Relaxed surfaces of MnPt4Cu3 (I4/mmm)

Miller indices refer to the conventional cell with roughly a = 3.9 Å, c = 14.5 Å. A slab's termination, or an adsorbate's site, needn't be the most stable one. Unless it was free, the lattice is the bulk crystal's, which may come from another functional.

A (114) slab (30 Cu, 10 Mn and 40 Pt atoms), relaxed in r2SCAN:
80
Lattice="9.4745 0 0 -3.2182 10.5969 0 0 0 23.0716" pbc="T T F"
Mn 1.32 3.284 7.114
Mn -0.289 8.582 7.114
Cu 2.132 0.638 7.155
Pt 9.032 1.286 7.151
Cu 6.463 1.958 7.196
Pt 3.913 2.62 7.201
Pt 8.223 3.961 7.158
Cu 5.631 4.599 7.172
Pt 3.106 5.284 7.2
Cu 0.523 5.937 7.155
Pt 7.423 6.585 7.151
Cu 4.854 7.257 7.196
Pt 2.304 7.918 7.201
Pt 6.614 9.26 7.158
Cu 4.021 9.898 7.172
Pt 1.496 10.583 7.2
Mn 0.545 0.147 9.32
Cu -0.263 2.794 9.33
Cu 4.082 4.123 9.349
Mn -1.064 5.445 9.32
Cu -1.872 8.092 9.33
Cu 2.473 9.422 9.349
Pt 7.432 0.804 9.363
Cu 4.868 1.467 9.36
Pt 2.314 2.137 9.364
Pt 6.625 3.452 9.362
Pt 1.509 4.78 9.359
Pt 5.823 6.103 9.363
Cu 3.259 6.766 9.36
Pt 0.705 7.436 9.364
Pt 5.016 8.75 9.362
Pt -0.1 10.078 9.359
Pt 5.867 0.318 11.539
Cu 3.319 0.99 11.54
Pt 0.754 1.651 11.531
Mn 7.646 2.312 11.536
Pt 5.064 2.974 11.541
Cu 2.499 3.635 11.532
Pt -0.049 4.307 11.533
Cu 6.842 4.962 11.536
Pt 4.258 5.617 11.539
Cu 1.71 6.288 11.54
Pt -0.855 6.95 11.531
Mn 6.037 7.611 11.536
Pt 3.455 8.272 11.541
Cu 0.89 8.933 11.532
Pt -1.658 9.605 11.533
Cu 5.233 10.26 11.536
Cu 1.736 0.502 13.723
Pt 8.667 1.173 13.71
Cu 6.081 1.831 13.742
Pt 3.504 2.487 13.708
Cu 0.95 3.158 13.711
Pt 7.86 3.82 13.709
Pt 2.7 5.143 13.712
Cu 0.127 5.8 13.723
Pt 7.058 6.472 13.71
Cu 4.471 7.129 13.742
Pt 1.894 7.786 13.708
Cu -0.659 8.456 13.711
Pt 6.251 9.119 13.709
Pt 1.091 10.442 13.712
Mn 5.273 4.478 13.752
Mn 3.664 9.776 13.752
Cu 0.187 0.025 15.9
Pt 7.069 0.664 15.914
Pt 1.905 2.005 15.871
Cu -0.645 2.666 15.875
Pt 6.26 3.338 15.921
Cu 3.686 3.986 15.917
Pt 1.103 4.639 15.872
Cu -1.422 5.324 15.9
Pt 5.46 5.962 15.914
Pt 0.295 7.303 15.871
Cu -2.254 7.965 15.875
Pt 4.651 8.637 15.921
Cu 2.077 9.285 15.917
Pt -0.506 9.938 15.872
Mn 4.498 1.341 15.958
Mn 2.889 6.64 15.958

A (001) slab (12 Cu, 4 Mn and 16 Pt atoms), relaxed in r2SCAN with the first 16 atoms held:
32
Lattice="3.9203 0 0 0 7.8216 0 0 0 26.871" pbc="T T F"
Cu 1.96 1.95 10.738
Mn 0 3.905 10.738
Cu 1.96 5.86 10.738
Mn 0 7.816 10.738
Pt 0 1.951 12.549
Pt 0 5.862 12.549
Pt 1.96 3.905 12.551
Pt 1.96 7.816 12.551
Cu 1.96 1.947 14.32
Cu 0 3.904 14.337
Cu 1.96 5.858 14.32
Cu 0 7.815 14.337
Pt 0 1.946 16.105
Pt 1.96 3.901 16.107
Pt 0 5.857 16.105
Pt 1.96 7.811 16.107
Cu 1.96 1.948 7.236
Cu 0 3.905 7.209
Cu 1.96 5.859 7.236
Cu 0 7.815 7.209
Pt 0 1.949 8.913
Pt 1.96 3.904 8.916
Pt 0 5.86 8.913
Pt 1.96 7.815 8.916
Mn 1.96 1.947 17.948
Cu 0 3.902 17.928
Mn 1.96 5.858 17.948
Cu 0 7.813 17.928
Pt 0 1.947 19.696
Pt 1.96 3.903 19.688
Pt 0 5.858 19.696
Pt 1.96 7.813 19.688

A (116) slab (36 Cu, 12 Mn and 48 Pt atoms), relaxed in r2SCAN with the first 40 atoms held:
96
Lattice="10.9774 0 0 0.0225 11.0748 0 0 0 24.7115" pbc="T T F"
Pt 9.529 1.365 10.326
Pt 9.536 4.134 10.328
Pt 9.54 6.902 10.326
Pt 9.547 9.672 10.328
Cu 0.757 2.751 10.762
Cu 0.775 5.518 10.774
Cu 0.769 8.288 10.762
Cu 0.786 11.056 10.774
Pt 2.97 1.367 11.209
Pt 2.974 4.135 11.207
Pt 2.981 6.904 11.209
Pt 2.986 9.672 11.207
Cu 5.205 2.749 11.673
Mn 5.211 5.518 11.673
Cu 5.216 8.286 11.673
Mn 5.222 11.055 11.673
Pt 7.435 1.363 12.139
Pt 7.44 4.131 12.137
Pt 7.447 6.9 12.139
Pt 7.451 9.668 12.137
Cu 9.652 2.747 12.585
Cu 9.646 5.517 12.572
Cu 9.664 8.284 12.585
Cu 9.657 11.054 12.572
Pt 0.874 1.363 13.018
Pt 0.881 4.133 13.02
Pt 0.886 6.901 13.018
Pt 0.892 9.67 13.02
Mn 3.111 2.746 13.484
Cu 3.116 5.515 13.484
Mn 3.122 8.284 13.484
Cu 3.127 11.052 13.484
Pt 5.34 1.36 13.948
Pt 5.347 4.129 13.95
Pt 5.351 6.897 13.948
Pt 5.358 9.667 13.95
Cu 7.546 2.746 14.383
Cu 7.564 5.513 14.396
Cu 7.557 8.283 14.383
Cu 7.575 11.051 14.396
Cu 5.127 2.755 7.271
Cu 5.172 5.521 7.297
Cu 5.138 8.293 7.271
Cu 5.184 11.059 7.297
Pt 7.294 1.386 7.644
Pt 7.302 4.119 7.637
Pt 7.305 6.924 7.644
Pt 7.313 9.656 7.637
Mn 9.477 5.526 8
Mn 9.488 11.063 8
Cu 9.479 2.755 8.051
Cu 9.49 8.293 8.051
Pt 0.673 1.372 8.556
Pt 0.679 4.133 8.556
Pt 0.684 6.909 8.556
Pt 0.69 9.67 8.556
Cu 2.854 2.751 8.883
Cu 2.846 5.52 8.856
Cu 2.865 8.289 8.883
Cu 2.857 11.058 8.856
Pt 5.006 1.369 9.41
Pt 5.013 4.135 9.411
Pt 5.017 6.906 9.41
Pt 5.024 9.672 9.411
Mn 7.295 2.749 9.868
Cu 7.296 5.517 9.867
Mn 7.306 8.287 9.868
Cu 7.308 11.054 9.867
Pt 9.781 1.362 14.802
Pt 9.785 4.127 14.799
Pt 9.793 6.899 14.802
Pt 9.797 9.664 14.799
Cu 1.072 2.746 15.269
Mn 1.07 5.513 15.276
Cu 1.083 8.284 15.269
Mn 1.081 11.05 15.276
Pt 3.317 1.369 15.805
Pt 3.322 4.122 15.798
Pt 3.329 6.906 15.805
Pt 3.333 9.659 15.798
Cu 5.55 2.742 16.213
Cu 5.534 5.513 16.19
Cu 5.561 8.28 16.213
Cu 5.545 11.051 16.19
Pt 7.715 1.352 16.606
Pt 7.719 4.131 16.606
Pt 7.726 6.889 16.606
Pt 7.73 9.668 16.606
Mn 9.941 2.737 17.108
Cu 9.923 5.504 17.079
Mn 9.953 8.274 17.108
Cu 9.934 11.041 17.079
Pt 1.122 1.338 17.455
Pt 1.133 4.136 17.463
Pt 1.133 6.876 17.455
Pt 1.144 9.673 17.463

A (112) slab (24 Cu, 8 Mn and 32 Pt atoms), relaxed in r2SCAN with the first 24 atoms held:
64
Lattice="9.4745 0 0 3.0121 8.9938 0 0 0 23.9665" pbc="T T F"
Pt 10.11 2.191 10.376
Pt 8.493 4.438 10.378
Pt 6.878 6.688 10.376
Pt 5.262 8.935 10.378
Cu 4.834 0.097 11.018
Mn 3.218 2.346 11.018
Cu 1.603 4.594 11.018
Mn 9.461 6.843 11.018
Pt 7.418 0.253 11.658
Pt 5.801 2.5 11.659
Pt 4.187 4.75 11.658
Pt 2.57 6.997 11.659
Cu 0.492 0.386 12.312
Cu 8.365 2.643 12.307
Cu 6.735 4.883 12.312
Cu 5.133 7.14 12.307
Pt 3.055 0.529 12.96
Pt 1.438 2.776 12.961
Pt 9.299 5.026 12.96
Pt 7.682 7.273 12.961
Mn 5.638 0.684 13.601
Cu 4.023 2.932 13.601
Mn 2.407 5.18 13.601
Cu 10.266 7.429 13.601
Cu 6.85 1.536 7.353
Cu 5.198 3.771 7.355
Cu 3.619 6.033 7.353
Cu 11.441 8.268 7.355
Pt 9.357 1.623 7.844
Pt 7.722 3.892 7.844
Pt 6.125 6.12 7.844
Pt 4.49 8.389 7.844
Mn 10.293 4.025 8.342
Mn 7.061 8.522 8.342
Cu 2.431 1.767 8.406
Cu 8.674 6.264 8.406
Pt 4.946 1.877 9.036
Pt 3.322 4.121 9.041
Pt 11.189 6.374 9.036
Pt 9.565 8.618 9.041
Cu 7.531 2.037 9.731
Cu 5.926 4.295 9.74
Cu 4.3 6.533 9.731
Cu 12.169 8.791 9.74
Pt 8.217 0.83 14.196
Pt 6.597 3.087 14.193
Pt 4.985 5.327 14.196
Pt 3.366 7.584 14.193
Cu 1.333 1.003 14.929
Cu 9.173 3.235 14.905
Cu 7.576 5.5 14.929
Cu 5.942 7.732 14.905
Pt 3.873 1.115 15.54
Pt 2.248 3.388 15.536
Pt 10.117 5.612 15.54
Pt 8.491 7.885 15.536
Cu 6.382 1.234 16.175
Mn 4.768 3.477 16.211
Cu 3.15 5.73 16.175
Mn 11.011 7.974 16.211
Pt 8.924 1.362 16.688
Pt 7.316 3.604 16.686
Pt 5.693 5.859 16.688
Pt 4.085 8.101 16.686
